Relaxed point defects in YSc2N3 (P-3m1)

Each is one defect in a periodic cell, named by the atoms that it adds and removes. Nearby atoms may have rearranged, and its site needn't be the most stable one. Unless it was free, the lattice is the bulk crystal's, which may come from another functional.

C in place of one N atom (CN26Sc18Y9, charge +1, atomic moments summing to 1.3 μB), loosely relaxed in r2SCAN:
54
Lattice="4.9172 -2.8389 -8.0285 0 5.6779 -8.0285 4.9172 2.8389 8.0285" pbc="T T T"
C 4.922 2.841 -12.051
Sc 6.617 3.831 -10.751
Sc 4.907 0.877 -10.747
Sc 3.224 3.819 -10.734
N 4.922 -0.945 -9.484
N 3.283 1.898 -9.485
N 6.547 1.9 -9.496
N 1.646 4.733 -9.487
N 4.915 4.733 -9.481
N 8.201 4.737 -9.481
Y 4.922 2.842 -8.056
Y 0.005 5.677 -8.015
N 4.92 0.948 -6.588
N 3.28 3.787 -6.587
N 6.558 3.785 -6.59
Sc 4.935 -0.873 -5.324
Sc 3.283 1.892 -5.303
Sc 6.565 1.892 -5.303
Sc 1.701 4.702 -5.34
Sc 4.924 4.736 -5.3
Sc 8.142 4.69 -5.32
N 3.281 0.002 -4.021
N 6.571 0.021 -4.021
N 1.643 2.841 -4.023
N 4.916 2.842 -4.018
N 8.188 2.822 -4.023
N 3.287 5.681 -4.023
N 6.555 5.681 -4.022
Sc 8.196 0.95 -2.743
Sc 1.64 0.951 -2.741
Sc 4.922 0.952 -2.74
Sc 3.285 3.788 -2.742
Sc 6.553 3.785 -2.739
Sc 4.917 6.625 -2.742
N 3.278 1.894 -1.45
N 6.562 1.893 -1.449
N 4.921 4.736 -1.45
Y 3.287 0.011 -0.01
Y 6.559 0.009 -0.004
Y 1.652 2.845 -0.013
Y 4.922 2.839 -0.009
Y 8.189 2.838 -0.002
Y 3.282 5.675 -0.011
Y 6.554 5.673 -0.006
N 1.642 0.946 1.441
N 4.92 0.946 1.434
N 3.281 3.789 1.431
N 6.563 3.789 1.433
N 4.927 6.625 1.437
N 8.213 0.943 1.451
Sc 3.289 1.899 2.723
Sc 6.557 1.895 2.724
Sc 4.919 4.728 2.725
N 4.927 2.838 4.003

C in place of one N atom (CN26Sc18Y9, atomic moments summing to 0.6 μB), loosely relaxed in r2SCAN:
54
Lattice="4.9172 -2.8389 -8.0285 0 5.6779 -8.0285 4.9172 2.8389 8.0285" pbc="T T T"
C 4.921 2.841 -12.051
Sc 4.933 0.899 -10.766
Sc 3.239 3.812 -10.767
Sc 6.608 3.801 -10.766
N 4.924 -0.949 -9.473
N 3.287 1.909 -9.496
N 6.572 1.888 -9.469
N 1.639 4.736 -9.479
N 4.911 4.721 -9.496
N 8.205 4.734 -9.475
Y 4.919 -2.837 -8.025
Y 4.922 2.84 -8.047
N 4.918 0.953 -6.599
N 3.285 3.784 -6.593
N 6.554 3.787 -6.6
Sc 4.909 -0.894 -5.308
Sc 3.281 1.898 -5.303
Sc 6.563 1.893 -5.303
Sc 1.685 4.709 -5.306
Sc 4.918 4.732 -5.303
Sc 8.151 4.719 -5.308
N 3.272 0.02 -4.026
N 6.572 0.023 -4.022
N 1.653 2.823 -4.018
N 4.921 2.841 -4.021
N 8.187 2.821 -4.023
N 3.303 5.68 -4.018
N 6.54 5.68 -4.027
Sc 1.643 0.945 -2.74
Sc 4.921 0.95 -2.744
Sc 8.196 0.951 -2.741
Sc 3.287 3.784 -2.742
Sc 6.558 3.786 -2.744
Sc 4.924 6.628 -2.741
N 6.558 1.896 -1.455
N 3.285 1.892 -1.448
N 4.925 4.732 -1.45
Y 3.286 0.009 -0.008
Y 6.557 0.006 -0.009
Y 1.647 2.842 -0.006
Y 4.921 2.841 -0.008
Y 8.195 2.841 -0.009
Y 3.284 5.676 -0.006
Y 6.556 5.672 -0.008
N 4.917 0.95 1.434
N 8.186 0.956 1.424
N 3.285 3.787 1.44
N 6.557 3.791 1.434
N 1.638 0.933 1.451
N 4.931 6.638 1.45
Sc 3.283 1.896 2.729
Sc 6.555 1.898 2.726
Sc 4.921 4.733 2.729
N 4.921 2.841 4.006

C in place of one N atom (CN71Sc48Y24, charge -1), relaxed in r2SCAN:
144
Lattice="4.9172 8.5168 -8.0285 4.9172 8.5168 8.0285 9.8344 -5.6779 -8.0285" pbc="T T T"
N 13.097 3.793 -14.636
Sc 13.115 1.894 -13.324
Sc 11.477 4.729 -13.326
Sc 14.753 4.729 -13.323
N 11.45 2.84 -12.046
N 13.101 5.699 -12.045
N 16.401 5.698 -12.043
Sc 11.476 0.947 -10.761
Sc 9.837 3.783 -10.762
Sc 13.115 3.784 -10.763
Sc 11.476 6.622 -10.762
Sc 14.753 6.622 -10.761
N 11.473 -0.946 -9.475
N 9.834 1.894 -9.472
N 13.1 1.884 -9.452
N 8.193 4.732 -9.475
N 11.462 4.738 -9.465
N 14.753 4.748 -9.452
N 9.833 7.573 -9.476
N 13.111 7.572 -9.471
N 16.39 7.572 -9.474
Y 9.836 0.001 -8.028
Y 8.197 2.841 -8.029
Y 11.475 2.84 -8.032
Y 6.557 5.68 -8.027
Y 9.835 5.678 -8.029
Y 13.112 5.676 -8.031
Y 4.918 8.516 -8.022
Y 8.194 8.515 -8.026
Y 11.472 8.514 -8.029
Y 14.752 8.515 -8.029
N 9.835 -1.878 -6.595
N 8.195 0.95 -6.588
N 11.474 0.948 -6.583
N 6.558 3.784 -6.587
N 9.836 3.783 -6.582
N 13.114 3.784 -6.584
N 4.917 6.608 -6.606
N 8.207 6.617 -6.593
N 11.476 6.623 -6.583
N 14.751 6.622 -6.583
N 6.569 9.472 -6.606
N 9.835 9.462 -6.586
N 13.109 9.462 -6.588
N 16.377 9.456 -6.594
Sc 8.197 -0.949 -5.295
Sc 11.474 -0.948 -5.296
Sc 6.557 1.893 -5.296
Sc 9.835 1.893 -5.298
Sc 13.113 1.892 -5.298
Sc 4.917 4.734 -5.297
Sc 8.193 4.733 -5.296
Sc 11.474 4.732 -5.297
Sc 14.752 4.732 -5.298
Sc 6.553 7.571 -5.295
Sc 9.832 7.572 -5.296
Sc 13.113 7.57 -5.298
Sc 16.392 7.572 -5.296
Sc 8.193 10.408 -5.297
Sc 11.474 10.409 -5.296
Sc 14.755 10.409 -5.295
N 6.555 0.004 -4.016
N 9.835 0.002 -4.013
N 4.917 2.837 -4.016
N 8.197 2.835 -4.013
N 11.474 2.839 -4.014
N 3.268 5.658 -4.015
N 6.569 5.657 -4.013
N 9.836 5.677 -4.014
N 13.113 5.677 -4.014
C 4.918 8.517 -4.015
N 8.219 8.516 -4.013
N 11.479 8.517 -4.014
N 14.751 8.516 -4.014
N 9.835 11.357 -4.015
N 13.108 11.355 -4.015
Sc 4.916 0.946 -2.731
Sc 8.195 0.946 -2.733
Sc 11.473 0.945 -2.733
Sc 3.278 3.787 -2.733
Sc 6.555 3.788 -2.735
Sc 9.835 3.785 -2.732
Sc 13.113 3.785 -2.732
Sc 4.916 6.626 -2.735
Sc 8.193 6.626 -2.732
Sc 11.474 6.624 -2.732
Sc 14.752 6.624 -2.732
Sc 6.553 9.462 -2.733
Sc 9.832 9.463 -2.734
Sc 13.113 9.464 -2.733
Sc 8.194 12.301 -2.734
Sc 11.474 12.302 -2.732
N 3.278 1.891 -1.447
N 6.557 1.889 -1.441
N 9.832 1.892 -1.446
N 13.112 1.894 -1.445
N 4.917 4.716 -1.435
N 8.198 4.729 -1.442
N 11.472 4.733 -1.446
N 14.751 4.732 -1.445
N 6.572 7.562 -1.422
N 9.838 7.57 -1.442
N 13.112 7.573 -1.446
N 8.209 10.417 -1.436
N 11.477 10.411 -1.441
N 9.836 13.25 -1.446
Y 1.639 2.84 0.002
Y 4.916 2.838 -0.001
Y 8.195 2.838 0
Y 11.474 2.838 0.002
Y 3.279 5.677 -0.003
Y 6.555 5.677 -0.003
Y 9.835 5.678 0
Y 13.114 5.679 0.002
Y 4.917 8.517 -0.007
Y 8.195 8.518 -0.003
Y 11.474 8.517 -0.001
Y 6.557 11.356 -0.002
Y 9.834 11.358 0
Y 8.195 14.195 0.002
N 3.279 3.785 1.446
N 6.557 3.783 1.445
N 9.831 3.786 1.441
N 4.918 6.624 1.444
N 8.197 6.623 1.446
N 11.472 6.627 1.441
N 6.557 9.462 1.444
N 9.837 9.464 1.445
N 8.197 12.301 1.445
Sc 4.917 4.731 2.732
Sc 8.196 4.732 2.732
Sc 6.556 7.571 2.731
Sc 9.835 7.57 2.732
Sc 8.196 10.41 2.732
N 3.281 5.682 4.014
N 6.556 5.679 4.013
N 9.833 5.679 4.013
N 4.917 8.517 4.014
N 8.195 8.517 4.013
N 6.554 11.351 4.014
Sc 4.917 6.624 5.297
Sc 8.196 6.624 5.296
Sc 6.556 9.464 5.297
N 6.556 7.571 6.583

One N vacancy (N35Sc24Y12), relaxed in r2SCAN:
71
Lattice="6.5563 0 -8.0285 -3.2781 5.6779 -8.0285 0 0 24.0856" pbc="T T T"
N 0.009 5.677 -12.043
Sc 3.277 3.689 -10.719
N 1.642 4.734 -9.493
Y 1.636 2.836 -8.019
N 4.92 0.945 -6.564
N -0.012 3.791 -6.576
N 3.274 3.788 -6.583
Sc 3.286 1.888 -5.294
Sc -1.556 4.682 -5.338
Sc 1.659 4.729 -5.3
N -1.643 2.847 -4.015
N 1.639 2.839 -4.014
N 4.921 2.831 -4.014
Sc 1.619 0.949 -2.729
Sc 4.834 0.996 -2.69
Sc -0.007 3.79 -2.734
Sc 3.267 3.798 -2.736
N 3.29 1.887 -1.452
N -1.642 4.733 -1.464
N 0.004 1.89 -1.445
N 1.643 4.729 -1.448
Y 0 0 0.028
Y 3.278 0 0
Y -1.639 2.839 0
Y 1.642 2.842 -0.01
Y 0.005 5.677 0.01
N 4.922 0.948 1.445
N 3.283 3.787 1.448
N 1.636 0.944 1.464
N 0.001 3.772 1.452
Sc 3.27 1.889 2.734
Sc 0.001 1.989 2.69
Sc 1.645 4.748 2.736
Sc -1.647 4.75 2.729
N 3.269 0.001 4.015
N 1.634 2.831 4.014
Sc 4.934 0.95 5.293
Sc 1.723 0.993 5.338
Sc -0.001 3.776 5.294
Sc 3.291 3.802 5.3
N 0 1.889 6.564
N 3.267 1.885 6.576
N -1.638 4.736 6.581
N 1.64 4.736 6.583
Y 0 0 8
Y -1.64 2.844 8.038
Y 1.639 2.839 8.029
Y 4.919 2.834 8.019
N 1.638 0.942 9.474
N 4.916 0.942 9.476
N 0.011 3.792 9.481
N 3.278 3.789 9.493
Sc 1.555 4.685 10.719
Sc -0.012 1.876 10.758
Sc 3.279 1.902 10.763
Sc -1.656 4.728 10.765
N 0 0 12.041
N 3.278 0 12.043
N -1.639 2.839 12.043
N 1.644 2.846 12.043
Sc 1.633 0.93 13.321
Sc 4.925 0.927 13.328
Sc 0.008 3.789 13.323
N -0.004 1.891 14.609
N 3.277 1.906 14.605
N -1.643 4.73 14.612
Y 3.274 0.001 16.047
Y 0 0 16.057
N 1.636 0.949 17.505
Sc 0.011 1.88 18.793
N 0 0 20.073
